Relaxed structures from a DFT study of one Au atom on free-standing pristine monolayer GaS

They can include metastable forms and reference structures, such as a clean host or a free molecule. Learned potentials proposed many of the starting structures, and made any amorphous part.

A slab (AuGa32S32, net moment 1 μB), relaxed in r2SCAN+rVV10:
65
Lattice="14.3082 0 0 -7.1541 12.3913 0 0 0 19" pbc="T T F"
S 1.785 1.059 6.115
S 5.364 1.053 6.123
S 8.941 1.053 6.123
S 12.519 1.059 6.115
S -0.002 4.15 6.129
S 3.574 4.151 6.121
S 7.152 4.153 6.123
S 10.731 4.151 6.121
S -1.789 7.249 6.126
S 1.786 7.249 6.126
S 5.355 7.246 6.108
S 8.95 7.246 6.108
S -3.574 10.345 6.113
S -0.002 10.347 6.123
S 3.57 10.345 6.113
S 7.152 10.345 6.136
Ga -0.002 2.084 7.201
Ga 3.575 2.087 7.196
Ga 7.152 2.087 7.196
Ga 10.73 2.087 7.196
Ga -1.791 5.183 7.199
Ga 1.787 5.183 7.199
Ga 5.362 5.185 7.194
Ga 8.943 5.185 7.194
Ga -3.579 8.283 7.194
Ga -0.002 8.283 7.199
Ga 3.576 8.283 7.194
Ga 7.152 8.263 7.176
Ga -5.356 11.386 7.182
Ga -1.79 11.379 7.197
Ga 1.787 11.379 7.197
Ga 5.353 11.386 7.182
Ga -0.002 2.08 9.644
Ga 3.572 2.09 9.636
Ga 7.152 2.086 9.633
Ga 10.733 2.09 9.636
Ga -1.791 5.184 9.637
Ga 1.787 5.184 9.637
Ga 5.361 5.183 9.634
Ga 8.943 5.183 9.634
Ga 7.152 8.23 9.613
Ga -3.582 8.285 9.635
Ga -0.002 8.283 9.637
Ga 3.578 8.285 9.635
Ga -5.325 11.406 9.617
Ga -1.79 11.379 9.637
Ga 1.786 11.379 9.637
Ga 5.322 11.406 9.617
S 7.152 10.357 10.639
S 1.79 1.054 10.722
S 5.363 1.055 10.705
S 8.942 1.055 10.705
S 12.515 1.054 10.722
S -0.002 4.15 10.709
S 3.576 4.152 10.71
S 7.152 4.152 10.704
S 10.729 4.152 10.71
S 5.363 7.247 10.713
S 8.941 7.247 10.713
S -1.792 7.251 10.707
S 1.789 7.251 10.707
S -3.579 10.348 10.717
S -0.002 10.348 10.71
S 3.575 10.348 10.717
Au 7.164 11.048 12.892

A slab (AuGa32S32, net moment 1 μB), relaxed in r2SCAN+rVV10:
65
Lattice="14.3082 0 0 -7.1541 12.3913 0 0 0 19" pbc="T T F"
S 1.786 1.041 6.074
S 5.363 1.033 6.087
S 8.941 1.033 6.087
S 12.518 1.041 6.074
S -0.002 4.131 6.089
S 3.575 4.131 6.085
S 7.152 4.131 6.087
S 10.73 4.131 6.085
S -1.789 7.228 6.089
S 1.786 7.228 6.089
S 5.357 7.225 6.074
S 8.948 7.225 6.073
S -3.572 10.322 6.074
S -0.001 10.326 6.086
S 3.569 10.322 6.074
S 7.153 10.327 6.097
Ga 7.152 8.246 7.139
Ga -5.354 11.367 7.14
Ga 5.35 11.367 7.14
Ga -0.002 2.064 7.159
Ga 3.574 2.066 7.159
Ga 7.152 2.065 7.16
Ga 10.73 2.066 7.159
Ga -1.791 5.163 7.161
Ga 1.788 5.163 7.161
Ga 5.362 5.164 7.159
Ga 8.942 5.164 7.159
Ga -3.58 8.262 7.158
Ga -0.002 8.261 7.162
Ga 3.576 8.262 7.158
Ga -1.79 11.358 7.159
Ga 1.787 11.358 7.159
Ga -0.002 2.061 9.6
Ga 3.574 2.068 9.599
Ga 7.152 2.065 9.597
Ga 10.731 2.068 9.599
Ga -1.791 5.163 9.599
Ga 1.787 5.163 9.599
Ga 5.361 5.163 9.599
Ga 8.944 5.163 9.599
Ga 7.153 8.207 9.574
Ga -3.582 8.263 9.599
Ga -0.001 8.261 9.6
Ga 3.579 8.264 9.6
Ga -5.321 11.386 9.575
Ga -1.789 11.357 9.599
Ga 1.786 11.357 9.599
Ga 5.317 11.386 9.575
S 7.152 10.327 10.586
S 1.788 1.032 10.68
S 5.364 1.032 10.669
S 8.941 1.033 10.669
S 12.517 1.032 10.68
S -0.002 4.129 10.67
S 3.575 4.131 10.673
S 7.152 4.131 10.668
S 10.729 4.131 10.673
S -1.792 7.23 10.67
S 1.789 7.229 10.67
S 5.365 7.228 10.679
S 8.941 7.228 10.679
S -3.579 10.327 10.68
S -0.002 10.326 10.673
S 3.575 10.327 10.68
Au 7.148 10.369 12.927

A slab (AuGa32S32, net moment 1 μB), relaxed in r2SCAN+rVV10:
65
Lattice="14.3082 0 0 -7.1541 12.3913 0 0 0 19" pbc="T T F"
S 1.76 1.035 6.139
S 5.342 1.035 6.118
S 8.914 1.037 6.128
S 12.486 1.034 6.119
S -0.027 4.14 6.12
S 3.547 4.14 6.121
S 7.126 4.134 6.126
S 10.703 4.134 6.127
S -1.816 7.232 6.126
S 1.76 7.23 6.134
S 5.336 7.233 6.125
S 8.914 7.234 6.127
S -3.597 10.327 6.113
S -0.027 10.33 6.131
S 3.547 10.33 6.13
S 7.116 10.327 6.113
Ga -0.039 2.075 7.187
Ga 3.559 2.075 7.187
Ga 7.126 2.069 7.201
Ga 10.702 2.07 7.201
Ga -1.817 5.168 7.201
Ga 1.76 5.164 7.208
Ga 5.338 5.168 7.2
Ga 8.914 5.167 7.2
Ga -3.604 8.266 7.198
Ga -0.029 8.264 7.204
Ga 3.549 8.264 7.204
Ga 7.123 8.266 7.198
Ga -5.394 11.345 7.181
Ga -1.818 11.364 7.199
Ga 1.76 11.364 7.204
Ga 5.337 11.363 7.199
Ga -0.069 2.096 9.622
Ga 3.588 2.095 9.622
Ga 7.126 2.07 9.642
Ga 10.701 2.07 9.642
Ga -1.814 5.171 9.64
Ga 5.334 5.171 9.639
Ga 8.914 5.167 9.638
Ga -3.604 8.264 9.638
Ga -0.029 8.264 9.642
Ga 3.548 8.265 9.642
Ga 7.123 8.264 9.638
Ga -5.395 11.313 9.618
Ga -1.82 11.366 9.64
Ga 1.76 11.364 9.641
Ga 5.339 11.366 9.639
Ga 1.759 5.16 9.651
S 1.759 1.05 10.647
S 5.337 1.038 10.721
S 8.914 1.038 10.715
S 12.491 1.038 10.72
S -0.034 4.136 10.728
S 3.553 4.136 10.727
S 7.124 4.136 10.71
S 10.703 4.136 10.71
S -1.819 7.234 10.714
S 1.76 7.231 10.715
S 5.338 7.234 10.714
S 8.914 7.233 10.708
S -3.606 10.329 10.717
S -0.031 10.332 10.711
S 3.55 10.332 10.712
S 7.125 10.329 10.718
Au 1.741 1.797 12.887

A slab (AuGa32S32, net moment 1 μB), relaxed in r2SCAN+rVV10:
65
Lattice="14.3082 0 0 -7.1541 12.3913 0 0 0 19" pbc="T T F"
S 3.523 10.296 6.902
S 5.366 1.033 7.004
S 8.958 1.031 7.041
S 12.547 1.054 6.965
S 3.591 4.114 6.995
S 7.156 4.118 6.977
S 10.753 4.118 7.012
S -1.787 7.218 6.991
S 1.779 7.208 6.979
S 5.39 7.227 7.014
S 8.945 7.233 7.037
S -0.011 10.314 6.987
S 7.219 10.298 6.975
S 0.011 4.09 7.068
S -3.59 10.334 7.061
S 1.769 1.012 7.153
Ga 5.37 11.315 7.877
Ga 3.57 8.253 8.029
Ga 10.766 2.046 8.103
Ga 3.603 2.071 8.116
Ga 7.152 2.07 8.084
Ga 5.379 5.148 8.071
Ga 8.945 5.14 8.057
Ga -1.781 5.166 8.093
Ga 1.815 5.155 8.074
Ga -3.557 8.249 8.097
Ga -0.003 8.25 8.066
Ga 7.159 8.269 8.115
Ga 1.782 11.343 8.067
Ga -1.774 11.364 8.08
Ga -0.042 2.045 8.193
Ga -5.374 11.322 8.191
Ga 4.622 11.662 10.147
Ga 3.612 2.08 10.547
Ga 7.147 2.078 10.525
Ga 8.956 5.125 10.477
Ga -1.786 5.163 10.527
Ga 1.84 5.194 10.5
Ga 5.383 5.158 10.513
Ga -3.545 8.242 10.532
Ga -0.005 8.242 10.51
Ga 3.571 8.251 10.465
Ga 1.7 11.339 10.517
Ga -1.756 11.367 10.508
Ga 10.759 1.933 10.555
Ga 7.161 8.252 10.564
Ga -5.324 11.281 10.642
Ga -0.024 2.134 10.657
S 10.72 4.114 11.54
S 1.825 1.04 11.608
S 5.384 1.028 11.612
S 8.902 1.007 11.604
S 3.602 4.147 11.607
S 7.167 4.137 11.593
S 0.068 4.237 11.603
S -1.774 7.212 11.612
S 1.807 7.241 11.571
S 5.345 7.231 11.576
S 8.973 7.164 11.553
S -3.465 10.309 11.61
S -0.031 10.293 11.609
S 3.466 10.266 11.584
S 7.571 10.018 12.01
S 12.518 1.554 12.098
Au 6.203 11.829 12.081

A slab (AuGa32S32, net moment 1 μB), relaxed in r2SCAN+rVV10:
65
Lattice="14.3082 0 0 -7.1541 12.3913 0 0 0 19" pbc="T T F"
S 7.152 10.334 6.221
S 1.784 1.074 7.141
S 12.521 1.075 7.14
S 5.334 7.222 7.145
S 8.972 7.222 7.145
S -3.55 10.316 7.14
S 3.546 10.316 7.139
S 5.366 1.042 7.206
S 8.939 1.043 7.205
S -0.002 4.132 7.224
S 3.585 4.133 7.24
S 7.153 4.138 7.201
S 10.72 4.134 7.24
S -1.797 7.242 7.219
S 1.794 7.241 7.219
S -0.002 10.345 7.242
Ga 7.153 8.506 7.791
Ga -5.572 11.248 7.789
Ga 5.567 11.249 7.789
Ga -0.002 2.044 8.278
Ga 3.568 2.046 8.283
Ga 10.737 2.046 8.282
Ga 7.153 2.076 8.281
Ga -1.787 5.176 8.286
Ga 1.784 5.175 8.286
Ga 5.385 5.189 8.283
Ga 8.919 5.189 8.282
Ga -3.602 8.286 8.279
Ga -0.002 8.263 8.286
Ga 3.599 8.286 8.278
Ga -1.817 11.375 8.283
Ga 1.814 11.376 8.283
Au 7.152 10.337 9.5
Ga -0.001 2.043 10.723
Ga 3.569 2.046 10.719
Ga 10.737 2.046 10.718
Ga 7.153 2.077 10.72
Ga -1.787 5.176 10.716
Ga 1.784 5.176 10.715
Ga 5.386 5.189 10.719
Ga 8.92 5.189 10.719
Ga -3.602 8.286 10.724
Ga -0.001 8.263 10.716
Ga 3.599 8.286 10.723
Ga -1.817 11.375 10.719
Ga 1.814 11.376 10.719
Ga 7.153 8.507 11.21
Ga -5.57 11.249 11.211
Ga 5.568 11.249 11.211
S 5.366 1.042 11.796
S 8.94 1.042 11.796
S -0.001 4.131 11.777
S 3.585 4.133 11.761
S 7.153 4.139 11.801
S 10.721 4.133 11.761
S -1.797 7.242 11.783
S 1.795 7.242 11.782
S -0.001 10.344 11.76
S 1.785 1.075 11.861
S 12.521 1.075 11.861
S 5.334 7.223 11.856
S 8.972 7.223 11.857
S -3.55 10.316 11.863
S 3.547 10.316 11.862
S 7.153 10.335 12.779

A slab (AuGa32S32, net moment 1 μB), relaxed in r2SCAN+rVV10:
65
Lattice="14.3082 0 0 -7.1541 12.3913 0 0 0 19" pbc="T T F"
S 1.787 1.033 6.22
S 5.391 1.014 7.14
S 12.489 1.014 7.141
S 0 4.164 7.141
S 3.573 4.165 7.14
S -3.548 10.311 7.14
S 7.123 10.313 7.141
S 8.941 1.044 7.238
S 7.153 4.132 7.201
S 10.728 4.132 7.202
S -1.799 7.223 7.237
S 1.787 7.22 7.218
S 5.373 7.224 7.238
S 8.94 7.228 7.201
S -0.008 10.331 7.219
S 3.583 10.331 7.219
Ga 0.202 1.947 7.789
Ga 3.371 1.949 7.79
Ga -5.366 11.596 7.789
Ga 7.126 2.074 8.28
Ga 10.755 2.075 8.281
Ga -1.785 5.137 8.28
Ga 1.787 5.134 8.276
Ga 5.358 5.137 8.28
Ga 8.94 5.164 8.278
Ga -3.599 8.279 8.28
Ga 0.003 8.263 8.284
Ga 3.571 8.264 8.283
Ga 7.173 8.281 8.281
Ga -1.815 11.374 8.277
Ga 1.788 11.355 8.284
Ga 5.389 11.374 8.277
Au 1.787 1.034 9.499
Ga 7.126 2.075 10.716
Ga 10.757 2.074 10.717
Ga -1.785 5.137 10.716
Ga 1.786 5.133 10.721
Ga 5.357 5.136 10.717
Ga 8.94 5.163 10.717
Ga -3.599 8.279 10.716
Ga 0.003 8.263 10.714
Ga 3.572 8.263 10.713
Ga 7.174 8.279 10.717
Ga -1.816 11.373 10.721
Ga 1.787 11.354 10.714
Ga 5.389 11.373 10.722
Ga 0.204 1.947 11.209
Ga 3.371 1.946 11.21
Ga -5.368 11.595 11.208
S 8.941 1.044 11.759
S 7.153 4.132 11.795
S 10.728 4.132 11.795
S -1.799 7.223 11.76
S 1.788 7.219 11.779
S 5.374 7.224 11.759
S 8.942 7.227 11.796
S -0.009 10.33 11.778
S 3.582 10.33 11.778
S 5.393 1.014 11.857
S 12.49 1.014 11.858
S 0 4.164 11.857
S 3.573 4.164 11.857
S -3.549 10.311 11.856
S 7.122 10.311 11.857
S 1.788 1.032 12.78

A slab (AuGa32S32, net moment 1 μB), relaxed in r2SCAN+rVV10:
65
Lattice="14.3082 0 0 -7.1541 12.3913 0 0 0 19" pbc="T T F"
S 12.527 1.027 6.22
S 1.826 1.008 7.141
S 8.923 1.007 7.143
S 0.007 4.158 7.139
S 10.742 4.159 7.143
S 3.556 10.305 7.139
S 7.194 10.305 7.141
S 5.374 1.038 7.239
S 3.588 4.125 7.204
S 7.162 4.125 7.2
S -1.779 7.213 7.219
S 1.806 7.217 7.241
S 5.374 7.22 7.204
S 8.942 7.217 7.239
S -3.575 10.324 7.222
S 0.017 10.324 7.219
Ga -0.196 1.94 7.788
Ga 10.943 1.942 7.793
Ga 5.375 11.59 7.788
Ga 3.559 2.067 8.282
Ga 7.188 2.069 8.282
Ga -1.777 5.128 8.278
Ga 1.791 5.129 8.282
Ga 8.956 5.13 8.282
Ga 5.376 5.156 8.28
Ga -3.564 8.256 8.285
Ga 0.003 8.258 8.285
Ga 3.607 8.275 8.282
Ga 7.142 8.274 8.282
Ga -1.778 11.348 8.285
Ga -5.382 11.367 8.278
Ga 1.824 11.365 8.278
Au 12.531 1.025 9.5
Ga 3.559 2.067 10.718
Ga 7.189 2.069 10.718
Ga -1.777 5.128 10.723
Ga 1.791 5.129 10.718
Ga 8.956 5.13 10.718
Ga 5.376 5.156 10.72
Ga -3.564 8.256 10.715
Ga 0.003 8.258 10.715
Ga 3.607 8.274 10.718
Ga 7.143 8.274 10.718
Ga -1.778 11.348 10.715
Ga -5.382 11.367 10.723
Ga 1.824 11.365 10.723
Ga -0.196 1.94 11.213
Ga 10.944 1.942 11.207
Ga 5.375 11.59 11.213
S 5.374 1.038 11.761
S 3.588 4.125 11.796
S 7.162 4.125 11.8
S -1.779 7.213 11.781
S 1.806 7.217 11.759
S 5.375 7.22 11.796
S 8.942 7.217 11.761
S -3.575 10.323 11.778
S 0.017 10.324 11.781
S 1.826 1.007 11.86
S 8.924 1.007 11.857
S 0.007 4.158 11.861
S 10.743 4.158 11.857
S 3.556 10.305 11.861
S 7.194 10.305 11.86
S 12.528 1.027 12.78

A slab (AuGa32S32, net moment 1 μB), relaxed in r2SCAN+rVV10:
65
Lattice="14.3082 0 0 -7.1541 12.3913 0 0 0 19" pbc="T T F"
S 1.804 1.002 6.115
S 5.376 1.005 6.121
S 8.947 1 6.109
S 12.529 1.007 6.136
S 0.012 4.109 6.114
S 3.588 4.104 6.123
S 7.167 4.103 6.123
S 10.744 4.113 6.109
S -1.777 7.203 6.126
S 1.8 7.202 6.124
S 5.377 7.202 6.123
S 8.955 7.202 6.121
S -3.567 10.3 6.129
S 0.011 10.299 6.126
S 3.584 10.296 6.114
S 7.171 10.298 6.115
Ga 0.022 2.045 7.182
Ga 3.589 2.038 7.196
Ga 7.165 2.036 7.194
Ga 10.727 2.048 7.176
Ga -1.777 5.135 7.195
Ga 1.8 5.137 7.197
Ga 5.377 5.136 7.196
Ga 8.956 5.138 7.194
Ga -3.567 8.234 7.199
Ga 0.012 8.234 7.199
Ga 3.588 8.234 7.197
Ga 7.167 8.234 7.196
Ga -5.356 11.333 7.202
Ga -1.777 11.333 7.199
Ga 1.801 11.332 7.195
Ga 5.377 11.319 7.182
Ga 3.59 2.034 9.636
Ga 7.164 2.037 9.634
Ga 0.055 2.062 9.617
Ga 10.698 2.065 9.613
Ga -1.776 5.132 9.636
Ga 1.8 5.138 9.637
Ga 5.377 5.137 9.633
Ga 8.954 5.139 9.634
Ga -3.566 8.234 9.637
Ga 0.013 8.234 9.637
Ga 3.588 8.233 9.637
Ga 7.17 8.235 9.636
Ga -5.359 11.335 9.645
Ga -1.777 11.332 9.637
Ga 1.804 11.333 9.636
Ga 5.379 11.282 9.617
S 12.54 1.001 10.639
S 1.802 1.009 10.722
S 5.378 1.006 10.71
S 8.952 1.007 10.713
S 0.013 4.104 10.717
S 3.589 4.103 10.705
S 7.166 4.103 10.704
S 10.741 4.105 10.713
S -1.776 7.199 10.707
S 1.801 7.201 10.711
S 5.379 7.202 10.705
S 8.955 7.2 10.71
S -3.566 10.3 10.709
S 0.014 10.3 10.707
S 3.589 10.299 10.717
S 7.164 10.296 10.722
Au 13.133 0.642 12.891

A slab (AuGa32S32, net moment 1 μB), relaxed in r2SCAN+rVV10:
65
Lattice="14.3082 0 0 -7.1541 12.3913 0 0 0 19" pbc="T T F"
S 1.781 1.101 6.293
S 5.364 1.067 6.335
S 8.941 1.067 6.333
S 12.523 1.101 6.294
S 3.581 4.19 6.332
S 7.152 4.17 6.333
S 10.724 4.19 6.332
S -3.569 10.342 6.329
S 3.565 10.341 6.33
S -0.001 10.356 6.339
S -0.001 4.186 6.372
S -1.806 7.271 6.361
S 1.802 7.27 6.36
S 7.153 10.296 6.533
S 5.451 7.315 6.593
S 8.854 7.315 6.593
Ga 5.331 11.434 7.349
Ga -0.002 2.107 7.409
Ga 3.576 2.117 7.389
Ga 7.153 2.108 7.407
Ga 10.728 2.117 7.389
Ga -1.805 5.21 7.436
Ga 1.802 5.21 7.436
Ga -0.002 8.294 7.423
Ga -5.334 11.434 7.351
Ga -1.79 11.391 7.409
Ga 1.786 11.392 7.409
Ga 5.374 5.168 7.453
Ga 8.931 5.168 7.453
Ga -3.568 8.306 7.478
Ga 3.565 8.305 7.478
Ga 7.152 8.343 7.92
Ga 3.586 2.116 9.831
Ga 7.153 2.094 9.848
Ga 10.718 2.116 9.832
Ga -1.784 11.383 9.849
Ga 1.781 11.384 9.849
Ga -5.227 11.535 9.77
Ga 5.224 11.536 9.768
Ga -0.002 2.112 9.854
Ga 5.345 5.108 9.872
Ga 8.96 5.107 9.871
Ga -1.802 5.205 9.876
Ga 1.8 5.206 9.876
Ga -3.556 8.296 9.905
Ga -0.002 8.286 9.862
Ga 3.553 8.295 9.905
Ga 7.152 8.208 10.529
S 5.36 1.061 10.906
S 8.945 1.061 10.908
S -0.001 4.173 10.921
S -3.584 10.389 10.95
S -0.002 10.358 10.929
S 3.581 10.389 10.948
S 1.807 1.129 10.951
S 12.497 1.129 10.95
S 3.551 4.121 10.961
S 7.153 4.125 10.967
S 10.754 4.121 10.961
S 5.193 7.087 11.015
S 9.112 7.086 11.014
S -1.765 7.265 10.963
S 1.762 7.265 10.963
Au 7.152 10.75 11.074
S 7.156 9.196 12.707

A slab (AuGa32S32, net moment 1 μB), relaxed in r2SCAN+rVV10:
65
Lattice="14.3082 0 0 -7.1541 12.3913 0 0 0 19" pbc="T T F"
S 7.148 10.15 6.681
S 12.534 1.092 7.147
S 1.789 1.071 7.156
S 7.156 4.119 7.238
S 10.733 4.123 7.248
S 3.545 10.298 7.194
S 5.362 1.027 7.28
S 8.947 1.026 7.282
S -0.002 4.13 7.288
S 3.576 4.108 7.284
S -1.796 7.233 7.272
S 1.779 7.223 7.255
S 5.363 7.211 7.291
S 8.95 7.221 7.304
S -3.596 10.329 7.289
S -0.014 10.327 7.28
Ga 5.49 11.315 7.913
Ga -5.562 11.322 8
Ga 0.016 2.033 8.319
Ga 3.555 2.032 8.343
Ga 10.752 2.042 8.339
Ga 7.156 2.072 8.34
Ga 5.379 5.138 8.338
Ga 8.944 5.134 8.331
Ga -1.804 5.16 8.337
Ga 1.789 5.165 8.341
Ga -0.003 8.259 8.342
Ga 3.568 8.256 8.325
Ga 7.151 8.359 8.265
Ga -3.576 8.262 8.357
Ga -1.798 11.363 8.356
Ga 1.81 11.359 8.354
Au 7.132 11.018 9.841
Ga 4.766 11.693 10.468
Ga -0.005 1.996 10.776
Ga 3.574 2.051 10.792
Ga 7.157 2.083 10.778
Ga 10.735 2.101 10.778
Ga -1.791 5.149 10.772
Ga 8.944 5.146 10.76
Ga 1.79 5.162 10.771
Ga 5.385 5.159 10.763
Ga -3.555 8.235 10.789
Ga 0.007 8.252 10.781
Ga 3.566 8.279 10.76
Ga 7.17 8.363 10.83
Ga 1.779 11.348 10.786
Ga -1.757 11.37 10.787
Ga -5.346 11.313 11.448
S 8.942 1.042 11.832
S 0.005 4.103 11.812
S 3.59 4.133 11.831
S 1.797 7.221 11.849
S 5.371 7.242 11.792
S 8.946 7.213 11.805
S 5.373 1.039 11.857
S 12.495 1.071 11.887
S 7.159 4.137 11.863
S 10.723 4.158 11.867
S -1.77 7.206 11.859
S -0.004 10.315 11.867
S 3.549 10.308 11.877
S 1.808 1.127 12.018
S -3.436 10.266 11.97
S 7.185 10.18 12.319
